Relaxed point defects in Si2ON2 (Cmc21)

Each is one defect in a periodic cell, named by the atoms that it adds and removes. Nearby atoms may have rearranged, and its site needn't be the most stable one. Unless it was free, the lattice is the bulk crystal's, which may come from another functional.

P in place of one N atom (N31O16PSi32), loosely relaxed in r2SCAN:
80
Lattice="8.8851 -5.5014 0 -8.8851 -5.5014 0 0 -5.5014 -9.7122" pbc="T T T"
Si -2.827 -12.958 -9.677
Si -1.571 -10.192 -9.696
Si 7.346 -10.2 -9.706
Si -2.842 -7.434 -9.706
O 0.037 -15.343 -9.56
O 4.483 -12.536 -9.51
O 0.001 -9.832 -9.477
O -4.4 -12.613 -9.449
N 2.605 -14.398 -9.081
N -6.945 -11.7 -9.033
N 1.976 -11.65 -8.993
N 2.526 -8.911 -8.978
N -2.442 -14.465 -8.92
N -1.9 -11.71 -8.932
N 6.949 -11.693 -8.934
N -2.509 -8.954 -8.937
Si -5.941 -8.948 -7.393
Si 1.418 -6.48 -7.406
Si -1.511 -11.861 -7.263
Si 1.638 -11.766 -7.311
Si -2.883 -9.138 -7.266
Si 2.919 -9.039 -7.304
Si -1.608 -6.431 -7.263
Si 6.081 -9.124 -7.248
O -0.098 -7.05 -7.161
O 0.077 -12.137 -7.026
O -4.462 -9.506 -7.035
O 4.486 -9.384 -7.028
P -7.724 -9.946 -6.753
N 2.679 -12.931 -6.584
N 1.954 -10.249 -6.558
N 2.516 -7.514 -6.567
N -2.412 -13.12 -6.501
N -1.936 -10.36 -6.511
N -2.594 -7.616 -6.502
N -1.9 -4.898 -6.468
Si 1.586 -10.134 -4.883
Si -5.997 -7.394 -4.872
Si 2.866 -7.362 -4.886
Si 6.013 -7.44 -4.85
Si -1.558 -10.208 -4.84
Si -2.892 -7.479 -4.816
Si -1.63 -4.72 -4.761
O 4.447 -7.04 -4.666
Si 1.408 -4.601 -4.668
O 0.009 -9.845 -4.615
O -4.442 -7.141 -4.503
O -0.138 -4.372 -4.179
N -1.918 -11.725 -4.088
N 1.96 -11.649 -4.139
N -2.493 -8.984 -4.08
N 6.289 -8.968 -4.092
N -6.422 -8.884 -4.091
N 2.511 -8.886 -4.137
N -1.973 -6.247 -4.059
N 1.929 -6.147 -4.104
Si 2.877 -9.04 -2.462
Si -7.281 -6.308 -2.46
Si -2.857 -9.124 -2.406
Si -1.574 -6.368 -2.392
Si 7.345 -6.363 -2.419
Si 1.566 -6.301 -2.431
Si -2.881 -3.601 -2.402
Si 2.891 -3.552 -2.435
O 0.04 -12.162 -2.195
O -4.437 -9.431 -2.188
O 0.007 -6.659 -2.153
O 4.431 -9.378 -2.15
N -1.948 -10.37 -1.656
N 1.963 -10.293 -1.728
N 6.443 -7.611 -1.655
N -6.328 -7.534 -1.704
N 2.529 -7.519 -1.724
N 1.938 -4.782 -1.691
N -2.467 -7.627 -1.636
N -1.982 -4.862 -1.646
Si 2.918 -7.364 -0.068
Si -7.265 -4.655 -0.052
Si 1.577 -4.638 -0.017
Si 2.917 -1.91 -0.034

P in place of one N atom (N31O16PSi32, charge +2), loosely relaxed in r2SCAN:
80
Lattice="8.8851 -5.5014 0 -8.8851 -5.5014 0 0 -5.5014 -9.7122" pbc="T T T"
Si -2.834 -12.943 -9.679
Si -1.562 -10.182 -9.705
Si 7.373 -10.158 -9.702
Si -2.806 -7.395 -9.685
O 0.075 -15.322 -9.517
O 4.5 -12.536 -9.453
O -4.411 -12.64 -9.411
O 0.016 -9.881 -9.442
N 2.689 -14.47 -9.173
N -6.9 -11.69 -9.031
N 1.972 -11.735 -8.996
N 2.507 -8.958 -8.975
N -2.425 -14.437 -8.91
N -1.947 -11.676 -8.932
N 7.021 -11.666 -8.912
N -2.449 -8.914 -8.942
Si -5.797 -9.104 -7.554
Si 1.528 -11.849 -7.356
Si 1.578 -6.517 -7.449
Si -1.589 -11.835 -7.265
Si -2.738 -9.076 -7.275
Si 2.92 -9.138 -7.318
Si 6.047 -9.064 -7.247
Si -1.568 -6.264 -7.233
O -0.008 -12.186 -7.042
O -4.347 -9.428 -7.024
O 4.476 -9.43 -7.047
O 0.077 -6.397 -6.948
P -7.823 -9.373 -6.688
N 1.998 -10.399 -6.559
N -6.568 -7.82 -6.568
N 2.514 -7.587 -6.566
N -2.514 -13.055 -6.496
N -1.887 -10.325 -6.502
N -2.377 -7.581 -6.505
N 6.944 -10.295 -6.435
Si 1.604 -10.217 -4.879
Si -2.861 -7.463 -4.851
Si 2.851 -7.41 -4.864
Si -1.54 -10.189 -4.823
Si -6.034 -7.521 -4.849
Si 5.97 -7.391 -4.827
O -4.47 -7.192 -4.848
Si -1.699 -4.669 -4.731
O 0.043 -9.875 -4.615
O 4.398 -6.998 -4.636
Si 1.367 -4.614 -4.629
N 1.953 -11.751 -4.154
N 2.544 -8.958 -4.163
N 1.85 -6.196 -4.156
O -0.174 -4.38 -4.188
N -1.938 -11.691 -4.077
N -2.479 -8.95 -4.077
N 6.26 -8.907 -4.063
N -6.394 -8.977 -4.042
N -2.067 -6.195 -4.042
Si 2.893 -9.095 -2.482
Si -7.3 -6.38 -2.469
Si 1.527 -6.354 -2.453
Si -2.838 -9.107 -2.399
Si -1.608 -6.343 -2.392
Si 7.34 -6.346 -2.413
Si -2.89 -3.567 -2.375
Si 2.915 -3.626 -2.388
O 0.026 -12.21 -2.191
O -4.41 -9.462 -2.156
O -0.03 -6.684 -2.175
O 4.433 -9.407 -2.114
N 1.95 -10.349 -1.772
N 2.525 -7.562 -1.761
N -6.339 -7.591 -1.693
N 1.943 -4.854 -1.685
N -1.897 -10.335 -1.65
N -2.503 -7.597 -1.636
N 6.413 -7.565 -1.639
N -1.958 -4.824 -1.649
Si 2.96 -7.386 -0.118
Si -7.268 -4.671 -0.118
Si 1.572 -4.702 -0.02
Si 2.937 -1.969 -0.041

P in place of one N atom (N31O16PSi32, charge -2), loosely relaxed in r2SCAN:
80
Lattice="8.8851 -5.5014 0 -8.8851 -5.5014 0 0 -5.5014 -9.7122" pbc="T T T"
Si -2.886 -12.981 -9.657
Si -1.618 -10.225 -9.675
Si -7.301 -10.137 -9.666
Si 2.829 -7.393 -9.662
Si 7.267 -10.257 -9.636
O -4.463 -12.666 -9.454
O -0.036 -9.896 -9.497
Si -3.12 -7.473 -9.526
O -0.025 -15.413 -9.434
N 2.512 -14.322 -9.053
N 1.935 -11.654 -8.967
N -1.958 -11.748 -8.915
N 6.821 -11.729 -8.866
N -6.887 -11.602 -8.851
N -2.501 -9.012 -8.929
N 6.364 -8.983 -8.892
N 2.416 -8.905 -8.934
O -4.194 -7.73 -7.946
Si -5.517 -8.636 -7.543
Si 1.524 -11.846 -7.305
Si 2.789 -9.072 -7.264
Si -1.583 -11.874 -7.237
Si -2.921 -9.125 -7.234
Si 5.957 -9.127 -7.228
Si -1.595 -6.382 -7.224
O -0.015 -12.282 -7.078
O 0.01 -6.53 -7.102
Si 1.609 -6.2 -7.122
O 4.365 -9.414 -7.031
P -4.67 -10.289 -6.561
N 2.426 -13.073 -6.539
N -1.777 -10.356 -6.495
N 6.827 -10.388 -6.461
N 1.849 -10.326 -6.532
N 2.461 -7.579 -6.478
N 6.371 -7.623 -6.467
N -2.256 -7.709 -6.384
Si 1.587 -4.795 -5.028
Si -6.044 -7.512 -4.885
Si -1.555 -10.236 -4.81
Si 1.557 -10.24 -4.838
Si -2.849 -7.524 -4.818
Si 2.872 -7.489 -4.819
Si 6.022 -7.483 -4.786
Si -1.608 -4.737 -4.814
O -4.45 -7.224 -4.669
O -0.01 -4.469 -4.72
O 0.011 -9.935 -4.473
O 4.442 -7.26 -4.499
N 1.972 -11.739 -4.086
N -6.505 -8.984 -4.117
N 2.482 -9.006 -4.106
N 1.958 -6.225 -4.109
N -1.977 -11.732 -4.028
N -2.465 -9.001 -4.016
N 6.429 -8.976 -4.018
N -2.038 -6.22 -4.04
Si 1.486 -6.322 -2.48
Si 2.807 -3.602 -2.452
Si -2.899 -9.154 -2.375
Si 2.813 -9.108 -2.426
Si -7.333 -6.352 -2.415
Si -1.67 -6.369 -2.387
Si 7.262 -6.408 -2.336
Si -2.887 -3.588 -2.345
O -0.018 -12.157 -2.173
O -4.497 -9.412 -2.213
O 4.395 -9.366 -2.171
O -0.081 -6.61 -2.223
N 2.284 -7.624 -1.756
N 1.905 -4.842 -1.678
N -2.009 -10.393 -1.591
N 1.932 -10.359 -1.64
N -6.43 -7.594 -1.638
N -2.518 -7.647 -1.614
N -2.052 -4.898 -1.612
N 6.435 -7.659 -1.542
O 4.338 -6.859 -0.408
Si 2.81 -7.331 -0.164
Si 1.537 -4.659 -0.008

P in place of one N atom (N31O16PSi32, charge -4), relaxed in r2SCAN:
80
Lattice="8.8851 -5.5014 0 -8.8851 -5.5014 0 0 -5.5014 -9.7122" pbc="T T T"
Si -2.885 -12.962 -9.692
Si 2.92 -12.922 -9.67
Si -1.58 -10.193 -9.671
Si 1.593 -10.165 -9.703
Si -2.823 -7.407 -9.701
Si 2.826 -7.386 -9.666
Si 7.487 -10.121 -9.637
O -4.452 -12.59 -9.507
O 4.497 -12.519 -9.499
Si -7.445 -10.1 -9.488
O 0.001 -9.883 -9.449
N -2.546 -14.461 -8.955
N 7.027 -11.704 -8.996
N 2.611 -14.395 -8.913
N -1.952 -11.71 -8.927
N 1.979 -11.658 -8.934
N -2.516 -8.949 -8.942
N 2.493 -8.928 -8.936
N -6.952 -11.695 -8.837
P -8.78 -9.807 -7.669
Si -1.563 -11.835 -7.255
Si 1.614 -11.768 -7.255
Si 6.044 -9.136 -7.263
Si 2.874 -9.034 -7.26
Si -1.383 -6.283 -7.323
Si -2.91 -9.048 -7.25
O 4.445 -9.362 -7.077
Si -6.12 -9.06 -7.14
Si 1.348 -6.334 -7.102
O 0.024 -12.013 -7.008
O -4.469 -9.389 -6.991
O -0.062 -7.258 -7.049
N -2.427 -13.117 -6.499
N 2.582 -12.924 -6.503
N -1.992 -10.334 -6.508
N 1.956 -10.266 -6.49
N 2.543 -7.577 -6.481
N -2.524 -7.546 -6.537
N 6.687 -10.462 -6.386
Si 1.648 -4.827 -5.319
Si -2.882 -7.411 -4.875
Si -1.588 -10.166 -4.844
Si 1.584 -10.15 -4.815
Si 6.103 -7.475 -4.826
Si -6.03 -7.412 -4.812
Si 2.919 -7.449 -4.83
Si -1.517 -4.744 -4.847
O 0.076 -4.509 -4.713
O -0.008 -9.844 -4.612
O 4.525 -7.246 -4.583
O -4.442 -7.082 -4.535
N -1.931 -11.683 -4.081
N -6.455 -8.921 -4.144
N -2.511 -8.935 -4.085
N 6.551 -8.947 -4.05
N -1.932 -6.223 -4.05
N 2.126 -6.151 -4.081
N 1.958 -11.645 -4.046
N 2.495 -8.935 -4.024
Si 1.654 -6.312 -2.462
Si 2.787 -3.552 -2.489
Si -2.909 -9.102 -2.404
Si -1.526 -6.375 -2.404
Si 7.306 -6.282 -2.385
Si -2.782 -3.592 -2.41
Si 2.909 -9.1 -2.344
Si -7.27 -6.253 -2.349
O 0.011 -12.028 -2.186
O 4.522 -9.351 -2.233
O -4.505 -9.311 -2.224
O 0.063 -6.654 -2.228
N 1.946 -4.812 -1.658
N -2.127 -10.376 -1.612
N -6.467 -7.589 -1.629
N -2.46 -7.6 -1.643
N 2.542 -7.556 -1.636
N 6.481 -7.609 -1.649
N -1.919 -4.866 -1.634
N 2.162 -10.376 -1.528
O 0.026 -9.657 -0.635

P in place of one N atom (N31O16PSi32, charge -3, atomic moments summing to 0.5 μB), loosely relaxed in r2SCAN:
80
Lattice="8.8851 -5.5014 0 -8.8851 -5.5014 0 0 -5.5014 -9.7122" pbc="T T T"
Si -7.298 -10.171 -9.656
Si -1.616 -10.227 -9.665
Si 1.55 -10.182 -9.706
Si 2.836 -7.433 -9.705
Si -2.883 -12.991 -9.645
Si 7.274 -10.262 -9.628
O -0.028 -15.395 -9.468
O -4.459 -12.688 -9.456
O -0.029 -9.922 -9.493
Si -3.124 -7.473 -9.503
N 2.553 -14.353 -9.087
N -6.931 -11.694 -8.981
N 1.944 -11.679 -8.961
N -1.959 -11.752 -8.906
N 6.819 -11.726 -8.85
N -2.482 -9.007 -8.916
N 6.369 -8.99 -8.877
N 2.439 -8.933 -8.944
O -4.213 -7.753 -7.958
Si -5.548 -8.693 -7.545
Si 1.542 -11.846 -7.296
Si 2.775 -9.009 -7.259
Si -1.575 -11.871 -7.228
Si -2.933 -9.125 -7.224
Si 5.954 -9.125 -7.212
Si -1.572 -6.379 -7.21
Si 1.608 -6.004 -7.204
O -0.006 -12.273 -7.076
O 0.019 -6.529 -7.09
O 4.357 -9.376 -7.013
N 2.428 -13.085 -6.538
N -1.762 -10.352 -6.49
P -4.643 -10.28 -6.513
N 1.856 -10.308 -6.539
N 6.379 -7.618 -6.456
N 2.448 -7.495 -6.511
N 6.824 -10.384 -6.44
N -2.267 -7.7 -6.38
Si 1.572 -4.798 -4.982
Si -6.045 -7.532 -4.881
Si -1.552 -10.24 -4.805
Si 1.565 -10.236 -4.844
Si -2.853 -7.527 -4.813
Si 2.837 -7.45 -4.846
Si 5.996 -7.477 -4.78
Si -1.616 -4.733 -4.789
O -4.452 -7.23 -4.653
O -0.034 -4.46 -4.62
O 0.015 -9.951 -4.466
O 4.419 -7.245 -4.504
N 1.977 -11.739 -4.1
N -6.507 -8.979 -4.085
N 2.477 -8.988 -4.124
N 1.929 -6.238 -4.058
N -1.987 -11.734 -4.021
N -2.449 -8.999 -4.006
N 6.398 -8.973 -4.01
N -2.049 -6.224 -4.022
Si 2.819 -3.62 -2.45
Si -2.892 -9.166 -2.369
Si 2.794 -9.104 -2.438
Si -7.32 -6.36 -2.424
Si -1.679 -6.372 -2.372
Si 1.476 -6.332 -2.447
Si 7.271 -6.419 -2.331
Si -2.902 -3.585 -2.335
O -0.009 -12.185 -2.19
O -4.485 -9.448 -2.211
O 4.381 -9.358 -2.171
O -0.095 -6.608 -2.17
N 1.917 -10.358 -1.664
N -6.395 -7.609 -1.675
N 2.278 -7.633 -1.738
N 1.913 -4.851 -1.661
N -2.003 -10.404 -1.586
N -2.52 -7.658 -1.604
N -2.07 -4.9 -1.599
N 6.44 -7.664 -1.532
O 4.35 -6.842 -0.413
Si 2.832 -7.351 -0.158

P in place of one N atom (N31O16PSi32, charge -1, atomic moments summing to 0.4 μB), loosely relaxed in r2SCAN:
80
Lattice="8.8851 -5.5014 0 -8.8851 -5.5014 0 0 -5.5014 -9.7122" pbc="T T T"
Si 1.584 -10.126 -9.703
Si 2.889 -7.365 -9.701
O -0.007 -15.339 -9.569
O -4.409 -12.587 -9.476
O 4.486 -12.586 -9.509
O -0.004 -9.856 -9.495
N -2.514 -14.493 -8.984
N 2.531 -14.374 -9.019
N -1.893 -11.741 -8.966
N 6.94 -11.736 -9.016
N -6.958 -11.648 -8.97
N 2.005 -11.625 -8.956
N -2.522 -8.993 -8.974
N 2.47 -8.861 -8.943
Si -1.515 -11.888 -7.295
Si 1.646 -11.764 -7.28
Si -2.908 -9.164 -7.298
Si 6.019 -9.154 -7.299
Si -6.009 -8.999 -7.324
Si 2.849 -8.988 -7.274
Si -1.672 -6.439 -7.327
Si 1.342 -6.416 -7.348
O -0.154 -7.056 -7.222
O -4.483 -9.524 -7.06
O 0.077 -12.133 -7.04
O 4.416 -9.296 -7.039
N -2.405 -13.154 -6.553
N 6.812 -10.465 -6.558
P 1.005 -4.421 -6.606
N 2.674 -12.934 -6.547
N -1.951 -10.386 -6.545
N 1.931 -10.236 -6.531
N -2.607 -7.652 -6.543
N 2.443 -7.473 -6.527
Si -1.584 -10.226 -4.872
Si 1.569 -10.124 -4.857
Si 6.048 -7.509 -4.892
Si -2.845 -7.447 -4.852
Si 2.867 -7.346 -4.863
Si -1.356 -4.724 -4.87
Si -5.947 -7.369 -4.843
O 4.472 -7.128 -4.69
O -0.017 -9.866 -4.615
O -4.389 -7.06 -4.512
Si 1.423 -4.552 -4.542
N 6.406 -9.019 -4.161
N -1.923 -11.75 -4.13
N 1.985 -11.63 -4.111
N -2.517 -8.991 -4.12
N 2.465 -8.861 -4.109
N -1.837 -6.266 -4.124
N -6.332 -8.852 -4.041
N 2.011 -6.11 -4.046
O -0.022 -4.33 -3.807
Si 7.338 -6.381 -2.46
Si -2.837 -3.642 -2.491
Si -2.837 -9.111 -2.439
Si 2.89 -9.038 -2.449
Si -1.512 -6.366 -2.445
Si -7.28 -6.29 -2.438
Si 1.61 -6.288 -2.392
Si 2.925 -3.52 -2.38
O 0.038 -12.145 -2.21
O 4.456 -9.395 -2.245
O -4.406 -9.384 -2.125
O 0.056 -6.664 -2.108
N -1.948 -10.382 -1.707
N 1.97 -10.28 -1.691
N -2.431 -7.619 -1.679
N 6.439 -7.643 -1.711
N -6.348 -7.509 -1.658
N 2.555 -7.526 -1.687
N -1.981 -4.89 -1.674
N 2 -4.775 -1.642
Si -2.84 -7.465 -0.013
Si 2.909 -7.371 -0.024
Si -1.574 -4.721 -0.018
Si 7.308 -4.72 -0.033
Si -7.301 -4.627 -0.019
Si -2.848 -1.981 -0.049

P in place of one N atom (N31O16PSi32, charge +1, atomic moments summing to 0.6 μB), loosely relaxed in r2SCAN:
80
Lattice="8.8851 -5.5014 0 -8.8851 -5.5014 0 0 -5.5014 -9.7122" pbc="T T T"
Si -2.816 -12.943 -9.684
Si -1.568 -10.176 -9.704
Si 7.348 -10.196 -9.698
O 4.465 -12.547 -9.494
O 0.004 -9.806 -9.484
O 0.045 -15.366 -9.441
O -4.388 -12.603 -9.442
N 2.572 -14.391 -9.08
N -6.942 -11.724 -9.054
N 1.96 -11.647 -8.999
N 2.542 -8.916 -8.977
N -2.433 -14.45 -8.927
N -1.892 -11.695 -8.94
N 6.929 -11.687 -8.939
N -2.512 -8.945 -8.94
Si 1.395 -6.624 -7.479
Si -5.902 -8.895 -7.428
Si -1.521 -11.85 -7.269
Si 1.615 -11.762 -7.319
Si -2.873 -9.129 -7.27
Si 2.952 -9.074 -7.306
Si 6.102 -9.107 -7.259
Si -1.621 -6.432 -7.279
O -0.124 -7.098 -7.198
O 0.064 -12.159 -7.026
O -4.464 -9.499 -7.041
O 4.517 -9.423 -7.02
P -7.555 -10.095 -6.693
N 2.641 -12.944 -6.581
N 1.959 -10.259 -6.56
N 2.518 -7.543 -6.575
N -2.425 -13.105 -6.503
N -1.935 -10.349 -6.513
N -2.611 -7.597 -6.506
N -1.798 -4.862 -6.491
Si 1.582 -10.137 -4.884
Si -5.995 -7.384 -4.868
Si 2.857 -7.369 -4.886
Si 5.997 -7.424 -4.852
Si -1.558 -10.202 -4.839
Si -2.889 -7.471 -4.815
Si -1.636 -4.699 -4.757
O 4.429 -7.02 -4.675
O 0.009 -9.844 -4.621
Si 1.39 -4.586 -4.565
O -4.442 -7.134 -4.512
O -0.152 -4.306 -4.176
N -1.924 -11.718 -4.088
N 1.953 -11.653 -4.139
N -2.488 -8.974 -4.08
N 6.259 -8.962 -4.104
N -6.402 -8.886 -4.089
N 2.507 -8.889 -4.137
N -1.966 -6.232 -4.072
N 1.905 -6.154 -4.104
Si 2.868 -9.05 -2.463
Si -7.288 -6.32 -2.46
Si -2.835 -9.118 -2.404
Si -1.581 -6.354 -2.397
Si 7.348 -6.365 -2.42
Si 1.557 -6.311 -2.42
Si -2.898 -3.595 -2.406
Si 2.923 -3.559 -2.426
O 0.039 -12.19 -2.192
O -4.413 -9.447 -2.176
O -0.002 -6.649 -2.151
O 4.417 -9.39 -2.14
N -1.903 -10.355 -1.654
N 1.934 -10.295 -1.727
N 6.42 -7.6 -1.663
N -6.308 -7.537 -1.716
N 2.524 -7.526 -1.73
N -1.982 -4.846 -1.654
N 1.942 -4.782 -1.7
N -2.469 -7.614 -1.643
Si 2.903 -7.354 -0.079
Si -7.272 -4.669 -0.054
Si 2.945 -1.924 -0.051
Si 1.573 -4.631 -0.024
Si -2.857 -1.93 -0.001
